Relaxed structures from a DFT study of the Σ9 (111)/(-1-15)[1-10] asymmetric tilt grain boundary in L12 Al3Sc

They can include metastable forms and reference structures, such as a clean host or a free molecule. Learned potentials proposed many of the starting structures, and made any amorphous part.

One form of the boundary (111 Al and 37 Sc atoms), relaxed in r2SCAN:
148
Lattice="5.7793 0 0 2.8897 15.0152 0.0028 0 3.1981 29.8558" pbc="T T T"
Al 0 0 0
Al 2.89 0 0
Sc 1.445 7.508 0
Al 4.335 7.508 0
Al 2.891 10.007 0.029
Al 5.778 10.007 0.029
Sc 4.335 12.508 0.022
Al 7.224 12.508 0.021
Sc 1.445 4.184 2.331
Al 4.335 4.168 2.323
Al 2.889 1.666 2.358
Al 5.78 1.666 2.358
Al 2.884 6.675 2.361
Al 5.785 6.675 2.361
Sc 4.335 9.161 2.396
Al 7.224 9.17 2.41
Al 2.896 11.676 2.398
Al 5.773 11.676 2.398
Al 4.335 14.19 2.371
Sc 7.224 14.177 2.361
Al 4.335 0.814 4.696
Al 2.881 3.333 4.653
Al 5.788 3.333 4.653
Sc 4.335 5.805 4.689
Al 4.335 10.823 4.741
Al 2.919 13.359 4.715
Al 5.75 13.359 4.715
Sc 1.445 0.832 4.815
Al 1.445 5.841 4.757
Al 2.888 8.304 4.795
Al 5.781 8.304 4.795
Sc 7.224 10.878 4.808
Sc 4.335 2.529 6.917
Al 1.445 2.584 7.003
Al 2.993 9.892 7.045
Al 5.676 9.892 7.045
Sc 4.335 12.521 7.024
Al 7.224 12.887 7.041
Al 2.902 5.039 7.068
Al 5.767 5.039 7.068
Al 4.335 7.442 7.238
Sc 1.445 7.515 7.304
Al 2.917 15.221 7.867
Al 5.752 15.221 7.867
Sc 7.224 10.894 9.114
Al 2.875 3.346 9.173
Al 5.794 3.346 9.173
Al 4.335 10.729 9.252
Al 2.858 6.093 9.661
Al 5.811 6.093 9.661
Al 7.224 13.587 9.813
Sc 4.335 13.575 9.892
Al 2.869 8.743 10.399
Al 5.8 8.743 10.399
Sc 4.335 1.293 10.506
Al 1.445 1.323 10.554
Al 4.335 4.136 11.39
Al 2.87 11.636 11.433
Al 5.799 11.636 11.433
Sc 1.445 4.111 11.463
Al 1.445 6.895 12.107
Sc 4.335 6.904 12.138
Al 2.889 14.418 12.188
Al 5.78 14.418 12.188
Al 2.893 2.141 12.948
Al 5.776 2.141 12.948
Sc 7.224 9.648 12.922
Al 4.335 9.654 12.921
Al 2.896 4.962 13.74
Al 5.773 4.962 13.74
Sc 4.335 12.442 13.759
Al 7.224 12.44 13.772
Al 2.895 7.74 14.52
Al 5.775 7.74 14.52
Al 4.335 15.229 14.548
Sc 7.224 15.226 14.549
Sc 1.445 2.993 15.306
Al 4.335 2.99 15.307
Al 2.895 10.479 15.335
Al 5.775 10.479 15.335
Al 1.445 5.778 16.084
Sc 4.335 5.776 16.096
Al 2.896 13.257 16.115
Al 5.773 13.257 16.115
Sc 1.445 8.571 16.933
Al 4.335 8.565 16.934
Al 2.893 16.077 16.908
Al 5.776 16.077 16.908
Al 2.889 3.801 17.668
Al 5.78 3.801 17.668
Sc 4.335 11.315 17.717
Al 7.224 11.324 17.748
Al 2.87 6.583 18.423
Al 5.799 6.583 18.423
Sc 7.224 14.108 18.392
Al 4.335 14.083 18.465
Sc 4.335 16.926 19.349
Al 7.224 16.895 19.302
Al 2.869 9.475 19.456
Al 5.8 9.475 19.456
Al 1.445 4.632 20.042
Sc 4.335 4.644 19.963
Al 2.858 12.126 20.194
Al 5.811 12.126 20.194
Al 4.335 7.489 20.603
Sc 1.445 7.325 20.741
Al 2.875 14.873 20.682
Al 5.794 14.873 20.682
Al 2.917 2.998 21.988
Al 5.752 2.998 21.988
Sc 7.224 10.704 22.551
Al 4.335 10.777 22.617
Al 1.445 5.331 22.814
Sc 4.335 5.698 22.831
Al 2.993 8.327 22.81
Al 5.676 8.327 22.81
Al 2.902 13.18 22.787
Al 5.767 13.18 22.787
Al 7.224 15.635 22.852
Sc 4.335 15.69 22.938
Sc 1.445 7.341 25.047
Sc 7.224 17.387 25.04
Al 2.919 4.86 25.141
Al 5.75 4.86 25.141
Al 4.335 7.396 25.114
Al 2.888 9.914 25.06
Al 5.781 9.914 25.06
Al 7.224 12.378 25.098
Sc 4.335 12.414 25.166
Al 2.881 14.886 25.202
Al 5.788 14.886 25.202
Al 4.335 17.405 25.159
Al 1.445 9.049 27.445
Sc 1.445 4.042 27.494
Al 4.335 4.029 27.484
Al 2.896 6.543 27.458
Al 5.773 6.543 27.458
Sc 4.335 9.058 27.459
Al 2.884 11.543 27.494
Al 5.785 11.543 27.494
Sc 7.224 14.034 27.524
Al 4.335 14.05 27.532
Al 2.889 16.552 27.497
Al 5.78 16.552 27.497
Al 1.445 5.711 29.834
Sc 4.335 5.711 29.833
Al 2.891 8.212 29.826
Al 5.778 8.212 29.826

One form of the boundary (96 Al and 32 Sc atoms), relaxed in r2SCAN:
128
Lattice="5.7793 0 0 2.8897 15.0152 0.0003 0 0.4246 25.7429" pbc="T T T"
Sc 1.445 0.83 1.147
Al 2.887 3.326 1.12
Al 5.782 3.326 1.12
Al 1.445 5.831 1.122
Sc 4.335 5.831 1.13
Al 4.335 0.853 1.177
Al 2.892 8.332 1.208
Al 5.777 8.332 1.208
Sc 7.224 10.846 1.253
Al 4.335 10.866 1.27
Al 2.881 13.365 1.253
Al 5.788 13.365 1.253
Al 2.883 4.991 3.43
Al 5.786 4.991 3.43
Al 1.445 2.463 3.463
Sc 1.445 7.459 3.545
Al 2.926 0.084 3.569
Al 5.743 0.084 3.569
Sc 4.335 2.537 3.562
Al 4.335 7.457 3.581
Al 2.892 9.935 3.604
Al 5.777 9.935 3.604
Sc 4.335 12.61 3.661
Al 7.224 12.623 3.669
Sc 1.445 4.106 5.666
Al 4.335 4.247 5.745
Al 2.793 11.419 5.715
Al 5.876 11.419 5.715
Al 2.857 6.624 5.909
Al 5.812 6.624 5.909
Sc 4.335 9.044 6.088
Al 2.883 14.073 6.086
Al 5.786 14.073 6.086
Al 2.925 1.87 6.664
Al 5.744 1.87 6.664
Sc 7.224 9.244 6.858
Sc 4.335 12.208 7.842
Al 2.9 4.746 7.944
Al 5.769 4.746 7.944
Al 7.224 12.174 7.865
Al 4.335 15.001 8.385
Al 2.954 7.442 8.526
Al 5.715 7.442 8.526
Sc 7.224 15.008 8.451
Al 2.915 10.146 9.231
Al 5.754 10.146 9.231
Sc 1.445 2.702 9.279
Al 4.335 2.726 9.291
Al 2.895 13.053 10.107
Al 5.774 13.053 10.107
Al 1.445 5.503 10.183
Sc 4.335 5.492 10.234
Al 2.889 0.784 10.868
Al 5.78 0.784 10.868
Al 4.335 8.273 10.89
Sc 7.224 8.279 10.907
Sc 4.335 11.054 11.632
Al 7.224 11.068 11.626
Al 2.884 3.532 11.717
Al 5.785 3.532 11.717
Al 2.883 6.328 12.512
Al 5.786 6.328 12.512
Al 4.335 13.84 12.485
Sc 7.224 13.853 12.469
Al 2.883 9.112 13.231
Al 5.786 9.112 13.231
Sc 1.445 1.588 13.274
Al 4.335 1.6 13.258
Al 2.884 11.908 14.026
Al 5.785 11.908 14.026
Al 1.445 4.372 14.117
Sc 4.335 4.386 14.111
Sc 1.445 7.161 14.836
Al 4.335 7.168 14.853
Al 2.889 14.656 14.875
Al 5.78 14.656 14.875
Sc 4.335 9.948 15.508
Al 2.895 2.387 15.636
Al 5.774 2.387 15.636
Al 7.224 9.937 15.56
Al 2.915 5.294 16.512
Al 5.754 5.294 16.512
Al 4.335 12.714 16.452
Sc 7.224 12.739 16.464
Al 2.954 7.999 17.217
Al 5.715 7.999 17.217
Sc 1.445 0.433 17.292
Al 4.335 0.439 17.358
Al 2.9 10.695 17.799
Al 5.769 10.695 17.799
Sc 4.335 3.232 17.901
Al 1.445 3.266 17.878
Sc 1.445 6.196 18.885
Al 2.925 13.571 19.079
Al 5.744 13.571 19.079
Al 2.883 1.367 19.657
Al 5.786 1.367 19.657
Sc 4.335 6.397 19.655
Al 2.857 8.816 19.834
Al 5.812 8.816 19.834
Al 2.793 4.021 20.028
Al 5.876 4.021 20.028
Al 4.335 11.193 19.998
Sc 7.224 11.334 20.077
Al 1.445 2.818 22.073
Sc 4.335 2.83 22.082
Al 2.892 5.506 22.139
Al 5.777 5.506 22.139
Al 4.335 7.983 22.161
Sc 7.224 7.982 22.197
Sc 4.335 12.903 22.181
Al 2.926 15.357 22.174
Al 5.743 15.357 22.174
Al 2.883 10.449 22.313
Al 5.786 10.449 22.313
Al 7.224 12.978 22.28
Al 2.881 2.075 24.489
Al 5.788 2.075 24.489
Sc 1.445 4.595 24.49
Al 4.335 4.575 24.473
Al 2.892 7.108 24.535
Al 5.777 7.108 24.535
Sc 4.335 9.609 24.613
Al 7.224 9.61 24.621
Al 2.887 12.115 24.623
Al 5.782 12.115 24.623
Al 4.335 14.588 24.566
Sc 7.224 14.61 24.596

One form of the boundary (102 Al and 34 Sc atoms), relaxed in r2SCAN:
136
Lattice="5.7793 0 0 2.8897 15.0152 0.004 0 6.0264 27.342" pbc="T T T"
Al 4.337 10.818 1.118
Al 7.222 10.818 1.118
Sc 2.89 13.324 1.133
Al 5.779 13.317 1.116
Al 1.44 0.834 1.186
Al 4.339 0.834 1.186
Al 2.89 8.347 1.17
Sc 5.779 8.342 1.16
Sc 2.89 3.353 1.253
Al 5.779 3.383 1.265
Al 1.449 5.864 1.276
Al 4.33 5.864 1.276
Al 4.33 12.476 3.441
Al 7.229 12.476 3.441
Sc 2.89 10.015 3.534
Al 5.779 9.968 3.514
Sc 5.779 14.944 3.464
Al 2.89 14.981 3.505
Al 1.438 2.447 3.568
Al 4.341 2.447 3.568
Al 1.475 7.576 3.592
Al 4.305 7.576 3.592
Sc 5.779 5.068 3.736
Al 2.89 5.089 3.753
Al 2.89 11.686 5.745
Sc 5.779 11.691 5.717
Al 1.563 3.857 5.842
Al 4.216 3.857 5.842
Al 4.268 14.097 5.794
Al 7.291 14.097 5.794
Al 2.89 1.57 5.853
Sc 5.779 1.549 5.998
Al 1.462 6.543 6.105
Al 4.318 6.543 6.105
Al 4.311 9.38 6.607
Al 7.248 9.38 6.607
Sc 5.779 4.757 7.903
Al 2.89 4.702 7.954
Al 4.271 12.358 7.962
Al 7.287 12.358 7.962
Sc 5.779 14.862 8.099
Al 2.89 14.872 8.216
Sc 2.89 7.547 8.443
Al 5.779 7.539 8.396
Al 1.434 2.396 8.885
Al 4.345 2.396 8.885
Sc 5.779 10.264 9.241
Al 2.89 10.282 9.28
Al 1.439 5.602 10.123
Al 4.34 5.602 10.123
Sc 2.89 13.02 10.295
Al 5.779 13.006 10.326
Al 1.44 8.334 10.846
Al 4.339 8.334 10.846
Al 2.89 15.796 10.917
Sc 5.779 15.822 10.981
Sc 5.779 3.533 11.545
Al 2.89 3.578 11.634
Al 4.331 11.052 11.713
Al 7.227 11.052 11.713
Sc 2.89 6.361 12.45
Al 5.779 6.342 12.455
Al 4.334 13.884 12.565
Al 7.225 13.884 12.565
Al 2.89 9.136 13.249
Sc 5.779 9.137 13.25
Al 4.332 16.685 13.308
Al 7.227 16.685 13.308
Al 1.442 4.364 14.032
Al 4.337 4.364 14.032
Sc 2.89 11.912 14.091
Al 5.779 11.913 14.091
Al 1.444 7.165 14.775
Al 4.335 7.165 14.775
Al 2.89 14.707 14.886
Sc 5.779 14.688 14.89
Al 1.442 9.997 15.628
Al 4.338 9.997 15.628
Al 5.779 17.471 15.706
Sc 2.89 17.516 15.795
Sc 2.89 5.227 16.36
Al 5.779 5.252 16.423
Al 4.33 12.715 16.494
Al 7.229 12.715 16.494
Al 2.89 8.043 17.014
Sc 5.779 8.029 17.045
Al 4.329 15.447 17.217
Al 7.23 15.447 17.217
Sc 2.89 10.785 18.099
Al 5.779 10.767 18.06
Al 4.324 18.653 18.455
Al 7.235 18.653 18.455
Al 2.89 13.51 18.944
Sc 5.779 13.502 18.897
Al 5.779 6.177 19.124
Sc 2.89 6.186 19.242
Al 1.382 8.691 19.378
Al 4.398 8.691 19.378
Sc 2.89 16.292 19.437
Al 5.779 16.347 19.387
Al 1.421 11.669 20.733
Al 4.358 11.669 20.733
Al 4.351 14.505 21.236
Al 7.207 14.505 21.236
Sc 2.89 19.5 21.342
Al 1.378 6.952 21.546
Al 4.401 6.952 21.546
Al 4.453 17.192 21.498
Al 7.106 17.192 21.498
Al 5.779 19.479 21.487
Sc 2.89 9.358 21.624
Al 5.779 9.363 21.595
Sc 2.89 15.981 23.604
Al 5.779 15.96 23.588
Al 4.364 13.473 23.749
Al 7.194 13.473 23.749
Al 5.779 6.068 23.836
Sc 5.779 11.033 23.807
Al 2.89 11.081 23.826
Al 4.328 18.602 23.773
Al 7.231 18.602 23.773
Sc 2.89 6.105 23.877
Al 1.44 8.573 23.899
Al 4.339 8.573 23.899
Al 4.339 15.185 26.064
Al 7.22 15.185 26.064
Al 2.89 17.666 26.076
Sc 5.779 17.696 26.087
Al 2.89 7.732 26.224
Sc 5.779 7.725 26.208
Al 1.447 10.231 26.222
Al 4.332 10.231 26.222
Sc 2.89 12.707 26.18
Al 5.779 12.701 26.171
Al 4.33 20.215 26.155
Al 7.229 20.215 26.155

One form of the boundary (105 Al and 35 Sc atoms), relaxed in r2SCAN:
140
Lattice="5.7793 0 0 2.8897 15.0152 0.0009 0 1.999 27.7477" pbc="T T T"
Al 0 0 0
Al 2.89 0 0
Sc 1.445 2.476 0.049
Al 2.893 4.998 0.024
Al 5.776 4.998 0.024
Al 1.445 7.508 0
Sc 4.335 7.508 0
Al 4.335 2.489 0.059
Al 4.335 9.156 2.329
Al 2.884 11.688 2.294
Al 5.785 11.688 2.294
Sc 4.335 14.191 2.322
Al 1.445 4.171 2.378
Sc 4.335 4.157 2.413
Al 2.89 6.68 2.352
Al 5.779 6.68 2.352
Sc 7.224 9.187 2.395
Al 7.224 14.223 2.373
Al 2.899 1.656 2.453
Al 5.77 1.656 2.453
Al 4.335 5.967 4.645
Sc 4.335 10.787 4.616
Al 2.874 13.37 4.581
Al 5.795 13.37 4.581
Sc 1.445 5.851 4.663
Al 7.224 10.845 4.741
Al 2.799 3.311 4.778
Al 5.87 3.311 4.778
Al 2.866 8.346 4.803
Al 5.803 8.346 4.803
Sc 4.335 0.889 4.932
Al 1.445 0.857 5.001
Al 2.893 11.966 6.73
Al 5.776 11.966 6.73
Sc 4.335 4.302 6.964
Al 1.445 4.364 7.033
Sc 4.335 7.471 7.146
Al 2.928 14.531 7.136
Al 5.741 14.531 7.136
Al 1.445 7.313 7.161
Al 2.799 2.08 7.386
Al 5.87 2.08 7.386
Sc 7.224 10.054 8.032
Al 4.335 10.127 8.081
Al 2.861 5.667 8.874
Al 5.808 5.667 8.874
Al 7.224 12.867 8.89
Sc 4.335 12.874 8.983
Sc 4.335 0.689 9.416
Al 4.335 15.636 9.417
Al 2.89 8.232 9.591
Al 5.779 8.232 9.591
Sc 1.445 3.43 9.998
Al 4.335 3.511 10.197
Al 2.877 10.973 10.427
Al 5.792 10.973 10.427
Al 1.445 6.26 11.146
Sc 4.335 6.307 11.191
Al 2.88 13.811 11.176
Al 5.789 13.811 11.176
Al 2.888 1.569 11.815
Al 5.781 1.569 11.815
Al 4.335 9.067 11.944
Sc 7.224 9.057 11.941
Al 2.876 4.287 12.599
Al 5.793 4.287 12.599
Sc 4.335 11.869 12.754
Al 7.224 11.868 12.763
Al 2.888 7.107 13.474
Al 5.781 7.107 13.474
Al 4.335 14.632 13.534
Sc 7.224 14.651 13.512
Sc 1.445 2.364 14.236
Al 4.335 2.384 14.214
Al 2.888 9.909 14.273
Al 5.781 9.909 14.273
Al 1.445 5.148 14.984
Sc 4.335 5.147 14.993
Al 2.876 12.729 15.149
Al 5.793 12.729 15.149
Al 4.335 7.949 15.803
Sc 1.445 7.959 15.806
Al 2.888 15.446 15.932
Al 5.781 15.446 15.932
Al 2.88 3.205 16.571
Al 5.789 3.205 16.571
Sc 4.335 10.709 16.556
Al 7.224 10.756 16.602
Al 2.877 6.042 17.321
Al 5.792 6.042 17.321
Al 4.335 13.504 17.55
Sc 7.224 13.586 17.749
Al 2.89 8.784 18.157
Al 5.779 8.784 18.157
Al 4.335 1.38 18.33
Sc 4.335 16.327 18.332
Sc 4.335 4.142 18.765
Al 1.445 4.149 18.857
Al 2.861 11.349 18.874
Al 5.808 11.349 18.874
Al 4.335 6.889 19.667
Sc 1.445 6.962 19.716
Al 2.799 14.936 20.362
Al 5.87 14.936 20.362
Al 2.928 2.485 20.611
Al 5.741 2.485 20.611
Sc 4.335 9.544 20.601
Al 7.224 9.703 20.587
Al 7.224 12.651 20.714
Sc 4.335 12.713 20.783
Al 2.893 5.05 21.018
Al 5.776 5.05 21.018
Al 7.224 16.159 22.746
Sc 4.335 16.126 22.816
Al 2.866 8.67 22.945
Al 5.803 8.67 22.945
Al 1.445 6.171 23.006
Al 2.799 13.705 22.969
Al 5.87 13.705 22.969
Sc 4.335 6.229 23.132
Al 4.335 11.049 23.103
Sc 7.224 11.165 23.084
Al 2.874 3.646 23.167
Al 5.795 3.646 23.167
Sc 4.335 12.859 25.334
Al 2.899 15.36 25.295
Al 5.77 15.36 25.295
Al 1.445 2.793 25.375
Sc 4.335 2.825 25.425
Sc 1.445 7.829 25.352
Al 4.335 7.859 25.419
Al 2.89 10.336 25.396
Al 5.779 10.336 25.396
Al 7.224 12.845 25.369
Al 2.884 5.327 25.454
Al 5.785 5.327 25.454
Al 2.893 12.018 27.724
Al 5.776 12.018 27.724
Al 4.335 14.526 27.688
Sc 7.224 14.54 27.699
